Relaxed structures: P6322 BaAl2O4(0001) on P63/mmc MgMoN2(0001)

2 cells of BaAl2O4(0001) on 6 of MgMoN2(0001), with [11-20] along [1-100]; the film is strained by −2.9% and −2.9% in the plane and +1.5% along its normal. The learned potential PET-MAD placed the film on the substrate, for up to three pairs of terminations. DFT then relaxed up to 6 Å on each side of the interface, with the rest of the substrate held and the rest of the film rigid, and the same atoms of each slab alone.

The interface (20 Al, 10 Ba, 30 Mg, 30 Mo, 60 N and 40 O atoms), relaxed in r2SCAN+rVV10:
190
Lattice="0 5.0339 0 -8.7189 0 0 0 0 61.44" pbc="T T F"
Mg -8.714 0.036 6.936
Mg -5.808 0.036 6.936
Mg -2.902 0.036 6.936
N -7.263 4.212 8.109
N -4.357 4.212 8.109
N -1.451 4.212 8.109
N -8.717 1.663 8.177
N -5.811 1.663 8.177
N -2.904 1.663 8.177
Mo -7.265 0.851 9.418
Mo -4.359 0.851 9.418
Mo -1.452 0.851 9.418
Mo -5.812 3.339 9.351
Mo -2.906 3.339 9.351
Mo 0 3.339 9.351
N -5.812 1.691 10.698
N -2.906 1.691 10.698
N 0.001 1.691 10.698
N -7.264 4.181 10.657
N -4.358 4.181 10.657
N -1.452 4.181 10.657
Mg -7.265 2.523 11.995
Mg -4.359 2.523 11.995
Mg -1.452 2.523 11.995
Mg -8.717 5.031 11.991
Mg -5.811 5.031 11.991
Mg -2.905 5.031 11.991
N -7.266 0.839 13.335
N -4.359 0.839 13.335
N -1.453 0.839 13.335
N -5.813 3.356 13.335
N -2.906 3.356 13.335
N 0 3.356 13.335
Mo -5.813 1.678 14.628
Mo -2.906 1.678 14.628
Mo 0 1.678 14.628
Mo -7.266 4.195 14.628
Mo -4.359 4.195 14.628
Mo -1.453 4.195 14.628
N -7.266 0.839 15.92
N -4.359 0.839 15.92
N -1.453 0.839 15.92
N -5.813 3.356 15.92
N -2.906 3.356 15.92
N 0 3.356 15.92
Mg -5.813 0 17.254
Mg -2.906 0 17.254
Mg 0 0 17.254
Mg -7.266 2.517 17.254
Mg -4.359 2.517 17.254
Mg -1.453 2.517 17.254
N -5.813 1.678 18.588
N -2.906 1.678 18.588
N 0 1.678 18.588
N -7.266 4.195 18.588
N -4.359 4.195 18.588
N -1.453 4.195 18.588
Mo -7.266 0.839 19.88
Mo -4.359 0.839 19.88
Mo -1.453 0.839 19.88
Mo -5.813 3.356 19.88
Mo -2.906 3.356 19.88
Mo 0 3.356 19.88
N -5.813 1.678 21.172
N -2.906 1.678 21.172
N 0 1.678 21.172
N -7.266 4.195 21.172
N -4.359 4.195 21.172
N -1.453 4.195 21.172
Mg -5.813 0 22.506
Mg -2.906 0 22.506
Mg 0 0 22.506
Mg -7.266 2.517 22.506
Mg -4.359 2.517 22.506
Mg -1.453 2.517 22.506
N -7.266 0.839 23.84
N -4.359 0.839 23.84
N -1.453 0.839 23.84
N -5.813 3.356 23.84
N -2.906 3.356 23.84
N 0 3.356 23.84
Mo -5.813 1.678 25.132
Mo -2.906 1.678 25.132
Mo 0 1.678 25.132
Mo -7.266 4.195 25.132
Mo -4.359 4.195 25.132
Mo -1.453 4.195 25.132
N -7.266 0.839 26.424
N -4.359 0.839 26.424
N -1.453 0.839 26.424
N -5.813 3.356 26.424
N -2.906 3.356 26.424
N 0 3.356 26.424
Mg -8.713 0.002 27.756
Mg -5.814 0.003 27.768
Mg -2.913 0 27.753
Mg -7.26 2.516 27.768
Mg -4.366 2.515 27.766
Mg -1.453 2.514 27.752
N -8.704 1.671 29.091
N -5.812 1.68 29.123
N -2.922 1.669 29.085
N -7.258 4.203 29.108
N -4.375 4.196 29.103
N -1.452 4.197 29.07
Mo -7.245 0.834 30.416
Mo -4.377 0.825 30.411
Mo -1.456 0.835 30.351
Mo -8.711 3.361 30.359
Mo -5.815 3.369 30.419
Mo -2.919 3.358 30.354
N -8.681 1.601 31.677
N -5.753 1.737 31.703
N -2.99 1.681 31.664
N -4.326 4.106 31.687
N -7.364 4.21 31.699
N -1.411 4.279 31.657
Mg -1.459 2.53 32.586
Mg -2.963 0.007 33.02
Mg -7.217 2.517 33.021
Al -8.655 0.017 33.101
Al -4.42 2.506 33.106
O -1.376 0.932 34.042
O -7.338 0.791 34.147
O -4.358 0.928 34.146
O -2.863 3.255 34.053
O -0.124 3.395 34.062
O -5.73 3.328 34.151
Al -5.809 0.01 34.534
Al -1.456 2.513 34.843
O -5.803 0.005 36.379
Ba -7.186 2.51 36.416
Ba -2.992 0.004 36.469
O -1.489 2.51 36.515
Al -1.459 2.513 38.245
Al -5.83 5.03 38.152
O -5.784 1.651 38.699
O -2.917 1.718 38.696
O -0.048 1.652 38.693
O -7.277 4.235 38.696
O -4.408 4.169 38.693
O -1.424 4.168 38.699
Al -4.37 2.514 39.197
Al -0.011 5.031 39.197
Ba -7.276 2.514 40.946
O -4.372 2.516 40.946
Ba -2.916 5.031 40.946
O -0.012 5.033 40.946
Al -4.371 2.515 42.695
Al -0.011 5.032 42.695
O -7.276 0.793 43.195
O -4.41 0.859 43.195
O -1.426 0.857 43.199
O -2.917 3.309 43.195
O -5.786 3.374 43.199
O -0.05 3.376 43.195
Al -1.464 2.514 43.697
Al -5.823 5.031 43.697
Ba -7.276 2.514 45.446
O -1.465 2.516 45.446
O -5.825 5.033 45.446
Ba -2.916 5.031 45.446
Al -1.464 2.513 47.195
Al -5.824 5.03 47.195
O -5.784 1.651 47.699
O -2.917 1.718 47.696
O -0.048 1.652 47.693
O -7.277 4.235 47.696
O -4.408 4.169 47.693
O -1.424 4.168 47.699
Al -4.37 2.514 48.197
Al -0.011 5.031 48.197
Ba -7.276 2.513 49.949
O -4.371 2.515 49.946
Ba -2.917 5.03 49.949
O -0.012 5.032 49.946
Al -4.371 2.514 51.695
Al -0.011 5.031 51.695
O -7.272 0.794 52.196
O -4.41 0.851 52.192
O -1.431 0.861 52.195
O -2.913 3.311 52.196
O -5.79 3.378 52.195
O -0.051 3.368 52.192
Al -1.464 2.514 52.781
Al -5.823 5.031 52.781
Ba -7.276 2.512 54.302
Ba -2.916 5.029 54.302
O -1.464 2.516 54.518
O -5.824 5.033 54.518

The strained slab of P6322 BaAl2O4(0001) alone (20 Al, 10 Ba and 40 O atoms), relaxed in r2SCAN+rVV10:
70
Lattice="0 5.0339 0 -8.7189 0 0 0 0 33.6" pbc="T T F"
Al -0.021 0.011 6.545
Al -4.381 2.528 6.545
O -7.29 0.81 6.785
O -4.415 0.873 6.792
O -1.441 0.869 6.758
O -2.93 3.327 6.785
O -5.801 3.386 6.759
O -0.055 3.391 6.793
Al -5.835 0.006 7.231
Al -1.475 2.523 7.231
Ba -2.925 0.002 9.005
Ba -7.284 2.519 9.005
O -1.475 2.507 8.994
O -5.834 5.025 8.995
Al -1.472 2.512 10.745
Al -5.831 5.029 10.745
O -2.925 1.717 11.249
O -0.056 1.651 11.246
O -7.284 4.234 11.249
O -4.415 4.168 11.246
O -5.791 1.649 11.252
O -1.432 4.166 11.252
Al -4.377 2.513 11.75
Al -0.018 5.03 11.75
Ba -7.283 2.513 13.499
O -4.379 2.515 13.499
Ba -2.924 5.03 13.499
O -0.019 5.032 13.499
Al -4.378 2.514 15.248
Al -0.018 5.031 15.248
O -7.283 0.791 15.748
O -4.417 0.858 15.748
O -2.924 3.308 15.748
O -0.058 3.375 15.748
O -1.434 0.856 15.752
O -5.793 3.373 15.752
Al -1.471 2.513 16.25
Al -5.831 5.03 16.25
Ba -7.283 2.513 17.999
O -1.473 2.515 17.999
O -5.832 5.032 17.999
Ba -2.924 5.03 17.999
Al -1.472 2.512 19.748
Al -5.831 5.029 19.748
O -2.925 1.717 20.25
O -0.056 1.651 20.246
O -7.284 4.234 20.25
O -4.415 4.168 20.246
O -5.791 1.649 20.252
O -1.432 4.166 20.252
Al -4.377 2.513 20.751
Al -0.018 5.03 20.751
Ba -7.283 2.512 22.502
O -4.378 2.514 22.5
Ba -2.924 5.029 22.502
O -0.019 5.031 22.5
Al -4.378 2.513 24.248
Al -0.018 5.03 24.248
O -7.279 0.792 24.749
O -4.417 0.85 24.745
O -1.438 0.86 24.748
O -2.92 3.309 24.749
O -5.798 3.377 24.748
O -0.058 3.367 24.745
Al -1.471 2.513 25.334
Al -5.83 5.03 25.334
Ba -7.283 2.51 26.855
Ba -2.924 5.027 26.855
O -1.471 2.515 27.071
O -5.831 5.032 27.071
